Relaxed crystal structures

Y2MoO6 (C2/c), relaxed in r2SCAN+U+rVV10:
{"group": "C2/c", "cell": {"a": 16.293, "b": 10.982, "c": 5.333, "beta": 108.19}, "sites": [["Y", "4e", 0, 0.1077, 0.25], ["Y", "4e", 0, 0.635, 0.25], ["Y", "8f", 0.1688, 0.116, 0.8802], ["Mo", "8f", 0.1543, 0.3583, 0.4381], ["O", "8f", 0.0732, 0.2362, 0.582], ["O", "8f", 0.08, 0.4684, 0.4872], ["O", "8f", 0.0916, 0.0183, 0.0786], ["O", "8f", 0.1054, 0.2799, 0.1294], ["O", "8f", 0.2294, 0.2951, 0.7388], ["O", "8f", 0.2353, 0.4492, 0.3626]]}
